Relaxed structures from a DFT study of these cases:
- bulk tetragonal (P4mm) PbTiO3; stress-free
- bulk fcc Pt; stress-free
- a shorted capacitor of tetragonal (P4mm) PbTiO3 (001) between Pt(001) electrodes; 17 cation planes thick, ending in PbO, fcc Pt strained to fit the film, single domain

They can include metastable forms, forms that only their symmetry keeps from distorting, and reference structures, such as a clean host or a free molecule. Many lattices were held, and may come from another functional. Learned potentials proposed many of the starting structures, and made any amorphous part.

A periodic stack of film and electrode (1 Ba, 25 O, 8 Pb, 10 Pt and 8 Ti atoms), relaxed in r2SCAN+rVV10 with its third lattice vector free:
52
Lattice="3.8785 0 0 0 3.8785 0 0 0 46.3954" pbc="T T T"
Pb 0 0 0.038
O 1.939 0 1.694
O 0 1.939 1.694
Ti 1.939 1.939 1.929
O 1.939 1.939 3.736
Pb 0 0 4.074
O 1.939 0 5.755
O 0 1.939 5.755
Ti 1.939 1.939 6.018
O 1.939 1.939 7.825
Pb 0 0 8.159
O 1.939 0 9.838
O 0 1.939 9.838
Ti 1.939 1.939 10.101
O 1.939 1.939 11.909
Pb 0 0 12.244
O 1.939 0 13.925
O 0 1.939 13.925
Ti 1.939 1.939 14.189
O 1.939 1.939 15.997
Pb 0 0 16.33
O 1.939 0 18.01
O 0 1.939 18.01
Ti 1.939 1.939 18.272
O 1.939 1.939 20.08
Pb 0 0 20.415
O 1.939 0 22.097
O 0 1.939 22.097
Ti 1.939 1.939 22.36
O 1.939 1.939 24.168
Pb 0 0 24.504
O 1.939 0 26.185
O 0 1.939 26.185
Ti 1.939 1.939 26.446
O 1.939 1.939 28.253
Pb 0 0 28.602
O 1.939 0 30.308
O 0 1.939 30.308
Ti 1.939 1.939 30.543
O 1.939 1.939 32.325
Ba 0 0 32.822
Pt 0 0 35.833
Pt 1.939 1.939 35.798
Pt 1.939 0 37.802
Pt 0 1.939 37.802
Pt 0 0 39.841
Pt 1.939 1.939 39.783
Pt 1.939 0 41.821
Pt 0 1.939 41.821
Pt 0 0 43.709
Pt 1.939 1.939 44.016
O 1.939 1.939 46.035

A periodic stack of film and electrode (1 Ba, 25 O, 8 Pb, 10 Pt and 8 Ti atoms), relaxed in r2SCAN+rVV10 with its third lattice vector free:
52
Lattice="3.8785 0 0 0 3.8785 0 0 0 47.1611" pbc="T T T"
O 1.939 0 1.517
O 0 1.939 1.517
Ti 1.939 1.939 1.909
O 1.939 1.939 3.674
Pb 0 0 4.068
O 1.939 0 5.705
O 0 1.939 5.705
Ti 1.939 1.939 6.025
O 1.939 1.939 7.805
Pb 0 0 8.228
O 1.939 0 9.856
O 0 1.939 9.856
Ti 1.939 1.939 10.173
O 1.939 1.939 11.955
Pb 0 0 12.378
O 1.939 0 14.004
O 0 1.939 14.004
Ti 1.939 1.939 14.319
O 1.939 1.939 16.1
Pb 0 0 16.525
O 1.939 0 18.152
O 0 1.939 18.152
Ti 1.939 1.939 18.468
O 1.939 1.939 20.25
Pb 0 0 20.673
O 1.939 0 22.299
O 0 1.939 22.299
Ti 1.939 1.939 22.612
O 1.939 1.939 24.394
Pb 0 0 24.819
O 1.939 0 26.446
O 0 1.939 26.446
Ti 1.939 1.939 26.762
O 1.939 1.939 28.543
Pb 0 0 28.972
O 1.939 0 30.596
O 0 1.939 30.596
Ti 1.939 1.939 30.914
O 1.939 1.939 32.706
Pb 0 0 33.146
Pt 0 0 35.807
Pt 1.939 1.939 35.848
Pt 1.939 0 37.822
Pt 0 1.939 37.822
Pt 1.939 1.939 39.795
Pt 0 0 39.878
Pt 1.939 0 41.85
Pt 0 1.939 41.85
Pt 0 0 43.698
Pt 1.939 1.939 44.08
O 1.939 1.939 46.049
Ba 0 0 46.795
